Relaxed structures from a DFT study of B on C's site next to Si on C's site in SiC (P63mc); 4H polytype

They can include metastable forms, forms that only their symmetry keeps from distorting, and reference structures, such as a clean host or a free molecule. Many lattices were held, and may come from another functional. Learned potentials proposed many of the starting structures, and made any amorphous part.

A supercell with the defect (1 B, 46 C and 49 Si atoms, charge +1), relaxed in r2SCAN:
96
Lattice="9.2337 5.3311 0 -9.2337 5.3311 0 0 5.3311 10.0772" pbc="T T T"
Si -3.085 5.33 0
Si 6.156 5.326 -0.001
B -6.184 5.139 1.841
Si 1.701 8.176 1.831
C -1.526 2.697 1.881
C 1.52 2.681 1.892
C -3.059 5.326 1.892
C 3.11 5.28 1.886
C 6.145 5.304 1.891
C 0.025 5.359 1.885
C -4.646 7.93 1.883
C -1.594 8.01 1.891
C 4.741 7.952 1.882
C -0.1 10.739 1.894
Si -0.035 1.847 2.528
Si 4.62 4.394 2.523
Si -1.537 4.459 2.526
Si 1.55 4.463 2.53
Si -3.107 7.082 2.525
Si 6.218 7.086 2.523
Si -1.578 9.775 2.542
Si -4.549 4.378 2.562
Si 3.325 6.991 2.616
Si -6.214 7.121 2.557
Si -0.156 7.096 2.608
Si 1.389 10.162 2.755
C -1.534 4.443 4.414
C 1.543 4.449 4.416
C -6.157 7.108 4.43
C -3.072 7.096 4.411
C 6.17 7.098 4.415
C -4.613 9.761 4.411
C -1.544 9.768 4.429
C -0.005 12.445 4.42
C -0.019 7.108 4.457
C 3.123 7.094 4.473
C 1.504 9.822 4.532
C 4.64 9.753 4.45
Si -0.001 5.326 5.047
Si -7.701 8.001 5.042
Si -4.601 7.987 5.031
Si 1.548 7.993 5.044
Si 7.689 8 5.042
Si -3.081 10.659 5.045
Si -3.067 5.327 5.056
Si 3.089 5.321 5.054
Si -1.554 7.999 5.069
Si 4.648 7.991 5.079
Si -0.05 10.686 5.105
Si 3.111 10.665 5.069
C -0.005 5.341 6.913
C -4.594 7.984 6.897
C -1.541 8.001 6.942
C 1.541 8.004 6.923
C 4.626 7.998 6.947
C -6.155 10.665 6.916
C -3.08 10.662 6.926
C 3.094 10.659 6.933
C 6.164 10.663 6.938
C -1.553 13.328 6.918
C 1.533 13.327 6.918
C -0.027 10.67 6.956
Si 1.531 6.224 7.538
Si -6.122 8.884 7.482
Si 1.54 11.531 7.522
Si -4.613 11.551 7.55
Si -0.029 14.235 7.514
Si -1.541 6.225 7.563
Si -3.078 8.89 7.558
Si -0.002 8.888 7.564
Si 3.082 8.882 7.562
Si 6.154 8.89 7.569
Si -1.556 11.562 7.572
Si 4.627 11.553 7.559
C -6.099 8.881 9.327
C 1.522 6.23 9.421
C -3.072 8.891 9.448
C -4.612 11.55 9.43
C 1.543 11.524 9.399
C -0.041 14.246 9.388
C -1.545 6.228 9.458
C 0.002 8.896 9.457
C 3.076 8.885 9.456
C 6.148 8.884 9.462
C 4.623 11.55 9.451
C -1.547 11.56 9.463
Si 1.548 13.348 9.758
Si -6.166 10.646 9.975
Si -0.004 5.345 10.059
Si -4.598 7.991 10.06
Si -1.536 8.007 10.067
Si 1.537 7.999 10.067
Si 0.001 10.678 10.062
Si 3.088 10.664 10.065
Si -4.626 13.311 10.063
Si -1.547 13.333 10.069

A supercell with the defect (1 B, 46 C and 49 Si atoms, charge +1), relaxed in HSE06:
96
Lattice="9.2337 5.3311 0 -9.2337 5.3311 0 0 5.3311 10.0772" pbc="T T T"
Si -3.087 5.329 0
Si 6.156 5.325 -0.001
B -6.21 5.088 1.839
Si 1.743 8.223 1.822
C -1.526 2.704 1.88
C 1.52 2.679 1.892
C -3.064 5.325 1.893
C 3.109 5.281 1.886
C 6.143 5.301 1.892
C 0.028 5.37 1.887
C -4.651 7.921 1.884
C 4.749 7.947 1.881
C -1.589 8.011 1.891
C -0.108 10.744 1.894
Si -0.039 1.853 2.526
Si 4.617 4.388 2.521
Si -1.535 4.466 2.524
Si 1.55 4.464 2.529
Si -3.104 7.081 2.524
Si 6.223 7.083 2.522
Si -1.581 9.774 2.543
Si -4.548 4.368 2.564
Si 3.333 6.989 2.618
Si -6.22 7.112 2.557
Si -0.136 7.114 2.603
Si 1.369 10.19 2.78
C -1.533 4.444 4.413
C 1.543 4.448 4.416
C -6.158 7.104 4.429
C -3.07 7.095 4.41
C 6.17 7.097 4.414
C -4.614 9.76 4.41
C -1.544 9.769 4.43
C -0.005 12.444 4.419
C -0.015 7.111 4.454
C 3.123 7.094 4.472
C 1.501 9.824 4.544
C 4.638 9.752 4.452
Si -0.001 5.328 5.044
Si -7.701 8.001 5.04
Si -4.6 7.986 5.027
Si 1.548 7.993 5.044
Si 7.688 8.001 5.04
Si -3.083 10.658 5.045
Si -3.067 5.327 5.056
Si 3.088 5.32 5.052
Si -1.552 7.999 5.067
Si 4.649 7.989 5.08
Si -0.055 10.688 5.113
Si 3.11 10.665 5.073
C -0.006 5.342 6.912
C -4.592 7.982 6.893
C -1.54 8 6.942
C 1.541 8.004 6.924
C 4.626 7.997 6.949
C -6.156 10.665 6.915
C -3.081 10.662 6.926
C 3.094 10.659 6.937
C 6.164 10.662 6.938
C -1.553 13.327 6.918
C 1.533 13.327 6.918
C -0.029 10.671 6.961
Si 1.531 6.224 7.537
Si -6.12 8.882 7.475
Si 1.54 11.531 7.523
Si -0.03 14.236 7.512
Si -1.541 6.225 7.563
Si -3.078 8.89 7.556
Si -0.002 8.888 7.566
Si 3.082 8.882 7.564
Si 6.154 8.89 7.57
Si -4.614 11.55 7.551
Si -1.558 11.563 7.575
Si 4.627 11.552 7.56
C -6.096 8.878 9.318
C 1.522 6.229 9.421
C -3.072 8.891 9.447
C -4.616 11.547 9.433
C 1.543 11.526 9.402
C -0.041 14.246 9.387
C -1.545 6.228 9.459
C 0.003 8.897 9.459
C 3.075 8.885 9.457
C 6.147 8.883 9.463
C 4.624 11.549 9.451
C -1.549 11.56 9.465
Si 1.549 13.35 9.751
Si -6.17 10.638 9.969
Si -0.004 5.345 10.058
Si -4.596 7.989 10.059
Si -1.536 8.008 10.067
Si 1.537 7.999 10.067
Si 0.001 10.68 10.063
Si 3.087 10.665 10.065
Si -4.628 13.309 10.064
Si -1.547 13.333 10.069

A supercell with the defect (1 B, 46 C and 49 Si atoms, charge +1), relaxed in PBEsol:
96
Lattice="9.2337 5.3311 0 -9.2337 5.3311 0 0 5.3311 10.0772" pbc="T T T"
Si -3.088 5.329 0
B -6.208 5.109 1.845
Si 1.734 8.223 1.827
C -1.526 2.705 1.879
C 1.524 2.677 1.891
C -3.063 5.326 1.892
C 3.107 5.28 1.885
C 6.14 5.302 1.891
C 0.029 5.365 1.885
C -4.647 7.926 1.882
C -1.587 8.012 1.889
C 4.746 7.952 1.88
C -0.114 10.745 1.89
Si -0.036 1.852 2.526
Si 4.616 4.389 2.521
Si -1.536 4.466 2.525
Si 1.551 4.46 2.528
Si -6.212 7.099 2.549
Si -3.102 7.083 2.523
Si 6.223 7.083 2.522
Si -1.582 9.774 2.543
Si -4.552 4.375 2.564
Si 3.332 6.988 2.62
Si -0.137 7.107 2.601
Si 1.367 10.187 2.78
C -1.533 4.444 4.412
C 1.544 4.446 4.415
C -6.155 7.103 4.426
C -3.068 7.095 4.408
C 6.17 7.096 4.413
C -4.614 9.76 4.409
C -1.543 9.768 4.429
C -0.003 12.442 4.418
C -0.013 7.11 4.453
C 3.123 7.093 4.475
C 4.64 9.752 4.452
C 1.502 9.821 4.55
Si 0.002 5.327 5.043
Si -7.698 7.999 5.039
Si -4.599 7.984 5.025
Si 1.55 7.991 5.044
Si 7.689 8 5.04
Si -3.083 10.658 5.045
Si -3.066 5.327 5.056
Si 3.088 5.318 5.053
Si -1.551 7.998 5.067
Si 4.65 7.989 5.08
Si -0.055 10.687 5.113
Si 3.112 10.664 5.072
C -0.005 5.342 6.911
C -4.592 7.981 6.893
C -1.54 8 6.942
C 1.542 8.003 6.924
C -6.156 10.665 6.916
C -3.082 10.662 6.926
C 3.095 10.658 6.937
C 6.164 10.663 6.938
C -1.553 13.327 6.916
C 1.533 13.326 6.919
C 4.626 7.997 6.95
C -0.03 10.671 6.964
Si 1.531 6.224 7.538
Si -6.12 8.882 7.475
Si 1.54 11.53 7.522
Si -0.029 14.235 7.51
Si -1.541 6.225 7.563
Si -3.079 8.89 7.556
Si -0.002 8.887 7.566
Si 3.082 8.882 7.564
Si 6.154 8.891 7.569
Si -4.615 11.55 7.551
Si -1.56 11.563 7.576
Si 4.627 11.553 7.56
C -6.096 8.881 9.323
C 1.52 6.23 9.422
C -3.073 8.892 9.447
C -4.616 11.548 9.434
C 1.542 11.524 9.402
C -0.044 14.247 9.386
C -1.546 6.229 9.458
C 0.002 8.896 9.458
C 3.075 8.886 9.457
C 6.147 8.884 9.462
C -1.55 11.56 9.466
C 4.622 11.55 9.451
Si 1.546 13.35 9.749
Si -6.17 10.643 9.977
Si -0.005 5.345 10.059
Si -4.598 7.991 10.061
Si -1.536 8.008 10.066
Si 1.537 7.998 10.068
Si 0 10.679 10.062
Si 3.086 10.666 10.066
Si 6.155 10.658 10.076
Si -4.627 13.311 10.064
Si -1.547 13.334 10.069

A supercell with the defect (1 B, 46 C and 49 Si atoms, charge +1), relaxed in RPBE:
96
Lattice="9.2337 5.3311 0 -9.2337 5.3311 0 0 5.3311 10.0772" pbc="T T T"
Si -3.088 5.329 0
B -6.203 5.114 1.844
Si 1.728 8.218 1.829
C -1.526 2.704 1.879
C 1.523 2.677 1.89
C -3.063 5.326 1.892
C 3.106 5.28 1.884
C 6.141 5.302 1.891
C 0.029 5.365 1.885
C -4.647 7.926 1.883
C -1.588 8.012 1.889
C 4.744 7.953 1.879
C -0.112 10.744 1.889
Si -0.035 1.851 2.527
Si 4.616 4.389 2.522
Si -1.536 4.466 2.525
Si 1.551 4.46 2.529
Si -6.214 7.099 2.549
Si -3.103 7.083 2.523
Si 6.221 7.084 2.523
Si -1.581 9.774 2.543
Si -4.552 4.376 2.564
Si 3.329 6.989 2.618
Si -0.137 7.108 2.601
Si 1.372 10.187 2.776
C -1.533 4.443 4.412
C 1.544 4.446 4.415
C -6.155 7.103 4.426
C -3.069 7.095 4.409
C 6.17 7.096 4.413
C -4.613 9.76 4.409
C -1.543 9.768 4.429
C -0.003 12.442 4.418
C -0.014 7.11 4.454
C 3.122 7.094 4.474
C 1.503 9.821 4.548
C 4.639 9.752 4.451
Si 0.001 5.326 5.044
Si -7.698 7.999 5.039
Si -4.6 7.985 5.026
Si 1.549 7.991 5.042
Si 7.689 8 5.04
Si -3.083 10.658 5.045
Si -3.066 5.327 5.056
Si 3.088 5.319 5.053
Si -1.551 7.998 5.067
Si 4.649 7.989 5.08
Si -0.054 10.687 5.112
Si 3.112 10.665 5.072
C -0.005 5.342 6.912
C -4.592 7.982 6.894
C -1.54 8 6.942
C 1.542 8.003 6.924
C 4.626 7.997 6.95
C -6.156 10.666 6.917
C -3.081 10.661 6.926
C 3.095 10.659 6.937
C 6.164 10.663 6.938
C -1.553 13.327 6.917
C 1.533 13.327 6.92
C -0.03 10.671 6.963
Si 1.531 6.224 7.538
Si -6.12 8.883 7.477
Si 1.54 11.531 7.523
Si -0.029 14.235 7.511
Si -1.541 6.225 7.563
Si -3.078 8.89 7.557
Si -0.002 8.887 7.566
Si 3.082 8.882 7.564
Si 6.154 8.89 7.57
Si -4.615 11.55 7.551
Si -1.559 11.562 7.575
Si 4.627 11.553 7.56
C -6.096 8.881 9.324
C 1.521 6.23 9.422
C -3.073 8.892 9.447
C -4.616 11.548 9.434
C 1.542 11.524 9.403
C -0.044 14.247 9.387
C -1.546 6.228 9.458
C 0.002 8.896 9.458
C 3.075 8.886 9.457
C 6.147 8.884 9.462
C -1.55 11.56 9.465
C 4.622 11.55 9.451
Si 1.547 13.35 9.752
Si -6.17 10.643 9.978
Si -0.005 5.345 10.058
Si -4.599 7.991 10.061
Si -1.536 8.008 10.066
Si 1.537 7.998 10.067
Si 0 10.679 10.062
Si 3.087 10.665 10.065
Si 6.155 10.658 10.076
Si -4.627 13.311 10.064
Si -1.547 13.334 10.069
